Relaxed structures from a DFT study of one Pb atom on free-standing monolayer 1H-WSe2 with one W vacancy

They can include metastable forms and reference structures, such as a clean host or a free molecule. Learned potentials proposed many of the starting structures, and made any amorphous part.

A slab (PbSe54W26), relaxed in r2SCAN+rVV10:
81
Lattice="14.8463 8.5715 0 -14.8463 8.5715 0 0 0 17" pbc="T T F"
Se -4.925 4.745 6.031
Se 4.923 4.747 6.029
Se -8.228 4.757 6.013
Se 8.229 4.76 6.017
Se -9.887 7.618 6.046
Se -6.586 7.607 5.997
Se -3.283 7.622 6.006
Se -0.002 7.611 6.033
Se 3.282 7.622 6.005
Se 6.586 7.606 5.999
Se -8.278 10.48 6.024
Se -4.966 10.47 5.996
Se -1.639 10.499 6.015
Se 1.634 10.498 6.014
Se 4.965 10.468 5.995
Se 8.278 10.478 6.027
Se -3.343 13.315 6.026
Se 3.344 13.31 6.017
Se -3.249 1.885 6.131
Se 3.245 1.887 6.122
Se -1.637 4.733 6.091
Se 1.634 4.736 6.088
Se 9.894 7.621 6.058
Se -0.004 13.424 6.088
Se -13.181 7.616 6.252
Se 13.209 7.632 6.302
Se -0.001 1.718 6.461
W -4.943 2.863 7.73
W 4.938 2.863 7.725
W -9.863 5.694 7.7
W -6.58 5.711 7.678
W -3.308 5.746 7.701
W -0.001 5.738 7.741
W 3.306 5.745 7.699
W 6.577 5.71 7.68
W 9.862 5.694 7.709
W -8.207 8.565 7.68
W -4.945 8.569 7.663
W -1.65 8.593 7.681
W 1.647 8.592 7.68
W 4.943 8.568 7.663
W 8.205 8.564 7.685
W -6.611 11.421 7.674
W -3.322 11.402 7.676
W 3.32 11.401 7.673
W 6.609 11.42 7.673
W -0.002 11.458 7.693
W -1.774 14.249 7.743
W 1.771 14.248 7.728
W -1.681 2.912 7.845
W 1.673 2.914 7.839
W -11.439 8.577 7.792
W 11.438 8.582 7.813
Se -6.566 7.613 9.344
Se 6.561 7.612 9.346
Se -3.303 7.658 9.35
Se 3.3 7.657 9.349
Se -4.969 10.455 9.338
Se -1.651 10.491 9.349
Se 1.649 10.492 9.347
Se 4.965 10.456 9.336
Se -8.213 4.742 9.35
Se 8.208 4.74 9.354
Se -4.954 4.786 9.37
Se 4.949 4.783 9.369
Se -1.691 4.877 9.425
Se 1.689 4.875 9.423
Se -9.767 7.588 9.389
Se 9.759 7.588 9.4
Se -0.001 7.67 9.364
Se -11.504 10.482 9.449
Se -8.231 10.47 9.356
Se 8.225 10.471 9.359
Se -3.389 13.243 9.388
Se 3.385 13.246 9.378
Se 0.003 13.391 9.352
Se 11.497 10.491 9.461
Se -12.84 7.43 9.575
Se 12.825 7.424 9.607
Se -0.002 2.316 9.704
Pb 0.001 17.102 11.005

A slab (PbSe54W26), relaxed in r2SCAN+rVV10:
81
Lattice="14.8463 8.5715 0 -14.8463 8.5715 0 0 0 17" pbc="T T F"
Se -4.924 4.72 6.033
Se 4.925 4.727 6.027
Se -9.874 7.592 6.031
Se -6.582 7.584 5.995
Se -3.284 7.599 6.006
Se -0.004 7.589 6.033
Se 3.283 7.6 6.004
Se 6.591 7.583 6.001
Se 4.966 10.443 5.993
Se -8.277 10.46 6.021
Se -4.964 10.451 5.999
Se -1.644 10.476 6.016
Se 1.63 10.475 6.013
Se 8.279 10.451 6.031
Se -6.612 13.313 6.023
Se -3.338 13.301 6.038
Se 3.345 13.28 6.008
Se 6.622 13.302 6.007
Se -1.639 4.707 6.096
Se 1.633 4.722 6.083
Se 9.908 7.601 6.074
Se -11.606 10.439 6.11
Se 11.597 10.429 6.141
Se -0.013 13.398 6.088
Se 1.704 16.142 6.187
Se -1.591 16.201 6.369
Se 0 1.699 6.466
W -6.582 5.688 7.676
W -3.309 5.724 7.703
W -0.001 5.716 7.741
W 3.306 5.722 7.697
W 6.577 5.687 7.682
W -8.208 8.543 7.674
W -4.945 8.547 7.663
W 4.944 8.545 7.663
W 8.206 8.54 7.692
W -1.651 8.57 7.683
W 1.647 8.569 7.679
W -9.912 11.411 7.717
W -6.613 11.398 7.676
W -3.322 11.38 7.682
W -0.007 11.434 7.694
W 3.32 11.378 7.668
W 6.608 11.397 7.673
W 9.902 11.411 7.736
W -4.982 14.244 7.721
W 1.765 14.221 7.712
W 4.984 14.242 7.689
W 1.664 2.9 7.83
W -11.441 8.544 7.761
W 11.443 8.565 7.838
W -1.772 14.225 7.764
W -1.689 2.888 7.854
Se -6.57 7.591 9.341
Se 3.3 7.634 9.347
Se 6.558 7.588 9.349
Se -4.972 10.431 9.34
Se 4.963 10.435 9.335
Se 1.649 10.468 9.345
Se 6.629 13.293 9.346
Se -4.957 4.767 9.371
Se 4.946 4.755 9.367
Se -1.692 4.858 9.428
Se 1.689 4.853 9.423
Se -9.775 7.566 9.374
Se -3.305 7.636 9.351
Se -0.001 7.648 9.364
Se 9.756 7.567 9.413
Se -11.515 10.445 9.429
Se -8.238 10.447 9.352
Se 8.22 10.449 9.363
Se -1.652 10.466 9.353
Se -3.39 13.216 9.402
Se 3.382 13.228 9.366
Se -6.642 13.287 9.358
Se 0.015 13.363 9.356
Se 11.49 10.479 9.477
Se 1.987 15.985 9.534
Se -2.032 15.967 9.646
Se -0.004 2.297 9.706
Pb 0.008 17.082 11.007

A slab (PbSe54W26), relaxed in r2SCAN+rVV10:
81
Lattice="14.8463 8.5715 0 -14.8463 8.5715 0 0 0 17" pbc="T T F"
Pb -0.002 17.106 5.992
Se 12.785 7.403 7.31
Se 0.001 2.277 7.372
Se -12.851 7.441 7.442
Se -3.334 1.936 7.541
Se 8.199 4.735 7.637
Se -4.952 4.782 7.639
Se 4.941 4.776 7.642
Se -1.682 4.867 7.597
Se 1.683 4.864 7.602
Se -9.769 7.59 7.617
Se 9.74 7.588 7.574
Se -11.519 10.482 7.583
Se -8.235 10.465 7.646
Se -1.651 10.479 7.645
Se 8.219 10.472 7.634
Se -3.395 13.23 7.588
Se 3.379 13.253 7.63
Se 0.015 13.371 7.62
Se -8.216 4.744 7.653
Se -6.564 7.61 7.659
Se -3.299 7.649 7.658
Se 6.549 7.611 7.651
Se 0.001 7.659 7.65
Se 3.295 7.652 7.66
Se -4.97 10.448 7.659
Se 1.649 10.485 7.656
Se 4.959 10.458 7.666
W -1.681 2.912 9.187
W 1.677 2.921 9.208
W -11.432 8.565 9.234
W 11.429 8.566 9.154
W -1.763 14.249 9.206
W 4.945 2.856 9.288
W -9.863 5.698 9.305
W -6.581 5.71 9.326
W -3.303 5.74 9.311
W 0 5.733 9.283
W 3.302 5.745 9.315
W 6.578 5.711 9.318
W 9.86 5.695 9.268
W -8.201 8.563 9.324
W -4.943 8.566 9.34
W -1.649 8.592 9.326
W 1.647 8.592 9.329
W 4.939 8.569 9.34
W 8.199 8.565 9.306
W -6.611 11.419 9.322
W -3.318 11.4 9.314
W 3.315 11.405 9.33
W 6.608 11.42 9.326
W 9.897 11.422 9.27
W -0.008 11.456 9.3
W 1.747 14.255 9.266
Se 13.28 7.685 10.553
Se 0.008 1.801 10.681
Se -13.165 7.633 10.771
Se 3.26 1.889 10.902
Se -1.641 4.735 10.933
Se 1.64 4.751 10.944
Se 9.897 7.616 10.922
Se 11.591 10.439 10.865
Se -3.327 13.334 10.943
Se -0.016 13.431 10.898
Se -4.928 4.735 10.971
Se 4.932 4.748 10.977
Se -8.23 4.754 10.99
Se 8.239 4.763 10.973
Se -9.869 7.613 10.969
Se -6.58 7.605 11.008
Se -3.284 7.622 11
Se -0.003 7.617 10.98
Se 3.284 7.627 11.004
Se 6.588 7.607 10.999
Se -8.266 10.478 10.981
Se -4.96 10.476 10.999
Se -1.643 10.504 10.985
Se 1.628 10.505 10.988
Se 4.962 10.472 11.006
Se 8.272 10.469 10.972
Se 3.329 13.321 10.978

A slab (PbSe54W26), relaxed in r2SCAN+rVV10:
81
Lattice="14.8463 8.5715 0 -14.8463 8.5715 0 0 0 17" pbc="T T F"
Pb 14.811 8.569 5.993
Se -2.038 15.922 7.322
Se 0.02 2.277 7.432
Se 1.97 15.984 7.373
Se 0.008 13.265 7.544
Se -1.681 4.85 7.628
Se 4.947 4.757 7.645
Se 1.69 4.868 7.614
Se -9.794 7.575 7.602
Se 9.763 7.566 7.593
Se -8.239 10.44 7.642
Se -1.668 10.432 7.635
Se 1.666 10.442 7.639
Se 11.588 10.445 7.624
Se -11.526 10.475 7.58
Se 8.251 10.451 7.647
Se -3.404 13.191 7.578
Se 3.373 13.231 7.598
Se -6.645 13.283 7.638
Se -4.942 4.734 7.656
Se -6.573 7.576 7.66
Se -3.31 7.615 7.666
Se 0 7.635 7.652
Se 3.309 7.633 7.658
Se 6.564 7.593 7.66
Se -4.98 10.416 7.651
Se 4.975 10.44 7.658
Se 6.633 13.291 7.651
W 1.703 2.939 9.228
W -11.48 8.542 9.206
W 11.459 8.469 9.214
W -1.714 14.162 9.161
W 1.679 14.209 9.189
W -1.626 2.937 9.264
W -6.583 5.679 9.33
W -3.312 5.718 9.33
W 0.002 5.73 9.302
W 3.315 5.738 9.322
W 6.584 5.686 9.322
W -8.221 8.537 9.315
W -4.957 8.542 9.34
W 8.214 8.547 9.316
W -1.653 8.562 9.326
W 1.655 8.566 9.325
W 4.947 8.557 9.339
W -9.901 11.403 9.286
W -6.612 11.39 9.319
W -3.331 11.366 9.307
W -0.005 11.408 9.272
W 3.319 11.39 9.311
W 6.616 11.397 9.326
W 9.918 11.386 9.302
W -4.984 14.24 9.271
W 4.964 14.254 9.284
Se -1.56 16.2 10.572
Se 1.559 16.228 10.68
Se 0.028 1.901 10.762
Se -9.914 7.595 10.943
Se 9.882 7.571 10.947
Se -11.582 10.429 10.899
Se 11.625 10.393 10.9
Se -3.304 13.309 10.926
Se 3.28 13.332 10.934
Se -0.009 13.365 10.868
Se -4.935 4.707 10.989
Se 4.94 4.723 10.98
Se -1.645 4.773 10.977
Se 1.659 4.767 10.965
Se -6.601 7.58 11.004
Se -3.297 7.61 11.006
Se 0.002 7.616 10.989
Se 3.296 7.62 11.007
Se 6.591 7.587 11
Se -8.27 10.447 10.976
Se -4.966 10.45 11
Se 8.275 10.447 10.986
Se -1.644 10.477 10.973
Se 1.637 10.484 10.972
Se 4.958 10.466 11.001
Se -6.604 13.302 10.974
Se 6.594 13.31 10.981

A slab (PbSe54W26), relaxed in r2SCAN+rVV10:
81
Lattice="14.8463 8.5715 0 -14.8463 8.5715 0 0 0 17" pbc="T T F"
Se 0.002 2.187 6.817
Se -8.198 4.732 6.836
Se 8.195 4.732 6.836
Se -4.926 4.756 6.834
Se 4.925 4.758 6.833
Se -1.666 4.888 6.802
Se 1.666 4.89 6.802
Se -12.955 7.481 6.818
Se 12.949 7.475 6.816
Se -9.78 7.57 6.802
Se -6.565 7.599 6.825
Se 6.563 7.6 6.825
Se 9.778 7.569 6.803
Se -3.3 7.657 6.826
Se -0.001 7.678 6.836
Se 3.299 7.659 6.824
Se -8.264 10.458 6.833
Se -4.984 10.455 6.825
Se -1.659 10.498 6.833
Se 1.656 10.499 6.833
Se 4.981 10.457 6.825
Se 8.263 10.458 6.833
Se -3.404 13.254 6.803
Se 3.4 13.257 6.801
Se -3.275 1.89 6.867
Se 3.276 1.892 6.865
Se -0.002 13.361 6.867
W -4.937 2.849 8.501
W 4.936 2.85 8.5
W -1.683 3.049 8.5
W 1.685 3.05 8.499
W -9.841 5.681 8.5
W -6.561 5.705 8.501
W 6.56 5.705 8.5
W 9.838 5.68 8.501
W -3.298 5.769 8.501
W -0.001 5.78 8.5
W 3.298 5.773 8.5
W -11.364 8.506 8.499
W -8.199 8.541 8.5
W 8.198 8.543 8.501
W 11.362 8.503 8.5
W -4.95 8.57 8.501
W -1.661 8.608 8.5
W 1.66 8.609 8.5
W 4.947 8.572 8.5
Pb 14.842 8.572 8.497
W -6.626 11.4 8.501
W -3.35 11.399 8.501
W -0.002 11.443 8.5
W 3.347 11.402 8.5
W 6.624 11.401 8.501
W -1.802 14.159 8.5
W 1.798 14.161 8.499
Se -3.275 1.89 10.134
Se 3.276 1.892 10.134
Se -0.001 13.361 10.133
Se 0.003 2.185 10.181
Se -8.198 4.733 10.165
Se 8.195 4.732 10.165
Se -4.926 4.756 10.168
Se 4.924 4.758 10.167
Se -1.666 4.887 10.199
Se 1.666 4.889 10.197
Se -12.956 7.482 10.18
Se 12.951 7.476 10.183
Se -9.781 7.57 10.197
Se -6.565 7.599 10.176
Se 6.563 7.6 10.176
Se 9.778 7.569 10.198
Se -3.3 7.657 10.176
Se -0.001 7.678 10.165
Se 3.299 7.659 10.176
Se -8.265 10.458 10.167
Se -4.984 10.455 10.176
Se -1.658 10.498 10.168
Se 1.656 10.499 10.167
Se 4.981 10.457 10.175
Se 8.263 10.458 10.168
Se -3.403 13.254 10.198
Se 3.399 13.257 10.198
